Relaxed structures: I41/amd YSi2(001) on F-43m GaAs(100)

2 cells of YSi2(001) on 2 of GaAs(100), with [110] along [001]; the film is strained by +1.1% and +1.1% in the plane and −1.5% along its normal. The learned potential PET-MAD placed the film on the substrate, for up to three pairs of terminations. DFT then relaxed up to 6 Å on each side of the interface, with the rest of the substrate held and the rest of the film rigid, and the same atoms of each slab alone.

The interface (16 As, 16 Ga, 16 Si and 8 Y atoms), relaxed in r2SCAN+rVV10:
56
Lattice="3.9949 3.9949 0 -3.9949 3.9949 0 0 0 50.4" pbc="T T F"
As 0.002 5.972 6.878
Ga -1.498 5.989 8.663
Ga 1.494 5.989 8.67
As -1.999 3.994 9.99
As 1.998 3.991 9.991
Ga 0 0.022 11.423
Ga -0.001 3.974 11.422
As 0 1.998 12.838
As 0 5.992 12.838
Ga -1.998 1.998 14.25
Ga 1.998 1.998 14.25
As -1.998 3.995 15.663
As 1.997 3.995 15.663
Ga 0 0 17.075
Ga 0 3.995 17.075
As 0 1.998 18.487
As 0 5.992 18.487
Ga -1.998 1.998 19.9
Ga 1.998 1.998 19.9
As -1.998 3.995 21.312
As 1.997 3.995 21.312
Ga 0 0 22.725
Ga 0 3.995 22.725
As 0.002 1.998 24.132
As -0.006 5.993 24.137
Ga -1.995 1.999 25.539
Ga 1.99 1.999 25.557
As -2.011 3.987 26.955
As 1.984 4.005 26.955
Ga -0.015 4.077 28.369
Ga -0.015 7.911 28.369
As 0.228 1.999 29.742
Si -0.148 5.994 29.841
Si -1.952 2.001 30.708
Y -3.889 4.007 31.969
Y 0.106 3.99 31.969
Si -1.877 5.996 32.796
Si -1.894 2.001 33.045
Si 2.093 3.911 34.175
Si -1.902 4.086 34.175
Y 0.089 2.001 35.338
Y 0.093 5.996 35.339
Si -1.913 3.997 36.475
Si 2.082 3.997 36.475
Si -3.909 4.003 37.691
Si 0.086 4.004 37.691
Y -1.912 2.004 38.806
Y -1.912 5.999 38.806
Si -3.91 3.998 39.99
Si 0.085 3.998 39.99
Si 0.085 1.999 41.214
Si 0.085 5.994 41.214
Y -1.915 3.995 42.413
Y 2.08 3.995 42.413
Si 0.081 1.994 43.495
Si 0.081 5.989 43.495

The strained slab of I41/amd YSi2(001) alone (16 Si and 8 Y atoms), relaxed in r2SCAN+rVV10:
24
Lattice="3.9949 3.9949 0 -3.9949 3.9949 0 0 0 25.92" pbc="T T F"
Si -1.913 2.011 6.609
Si -1.913 6.005 6.609
Y -3.911 4.008 7.726
Y 0.084 4.008 7.726
Si -1.914 2.01 8.869
Si -1.914 6.005 8.869
Si -1.913 4.008 10.069
Si 2.082 4.008 10.069
Y 0.085 2.011 11.264
Y 0.084 6.006 11.264
Si -1.913 4.006 12.349
Si 2.082 4.006 12.349
Si -3.909 4.013 13.565
Si 0.086 4.013 13.565
Y -1.912 2.013 14.68
Y -1.912 6.008 14.68
Si -3.91 4.007 15.864
Si 0.084 4.007 15.864
Si 0.085 2.008 17.088
Si 0.085 6.003 17.088
Y -1.915 4.004 18.287
Y 2.08 4.004 18.287
Si 0.08 2.003 19.368
Si 0.08 5.998 19.368

The interface (16 As, 16 Ga, 16 Si and 8 Y atoms), relaxed in r2SCAN+rVV10:
56
Lattice="3.9949 3.9949 0 -3.9949 3.9949 0 0 0 48" pbc="T T F"
Ga -3.994 3.994 6.511
As -0.006 2.286 6.606
As -0.003 5.702 6.605
Ga 1.994 1.995 8.113
Ga 1.993 5.991 8.112
As -2 3.992 9.561
As 1.999 3.991 9.559
Ga 0 0 10.968
Ga 0 3.995 10.968
As 0 1.998 12.38
As 0 5.992 12.38
Ga -1.998 1.998 13.793
Ga 1.998 1.998 13.793
As -1.998 3.995 15.205
As 1.997 3.995 15.205
Ga 0 0 16.618
Ga 0 3.995 16.618
As 0 1.998 18.03
As 0 5.992 18.03
Ga -1.998 1.998 19.443
Ga 1.998 1.998 19.443
As -1.998 3.995 20.855
As 1.997 3.995 20.855
Ga 0 0.002 22.283
Ga 0 3.997 22.256
As 0 2.02 23.68
As 0 5.974 23.68
Ga -1.997 2.001 25.109
Ga 1.997 2.001 25.109
As -2.258 3.999 26.544
As 2.258 3.999 26.543
Ga 0 4.002 27.368
Si 0.001 1.845 28.625
Si 0.001 6.161 28.622
Y -2.008 4.003 29.713
Y 2.01 4.002 29.713
Si 0.001 2.044 30.917
Si 0.001 5.961 30.915
Si -1.997 2.006 32.116
Si 1.999 2.006 32.116
Y 0.001 0.009 33.285
Y 0.001 4.003 33.326
Si -1.999 2.006 34.403
Si 1.996 2.006 34.403
Si -1.993 4.005 35.619
Si 2.002 4.005 35.619
Y 0.003 2.007 36.734
Y 0.003 6.002 36.734
Si -1.998 4.003 37.918
Si 1.997 4.003 37.918
Si -0.002 0.009 39.141
Si -0.002 4.004 39.141
Y -2.001 2.004 40.341
Y 1.994 2.004 40.341
Si -0.007 3.999 41.422
Si 3.988 3.999 41.422
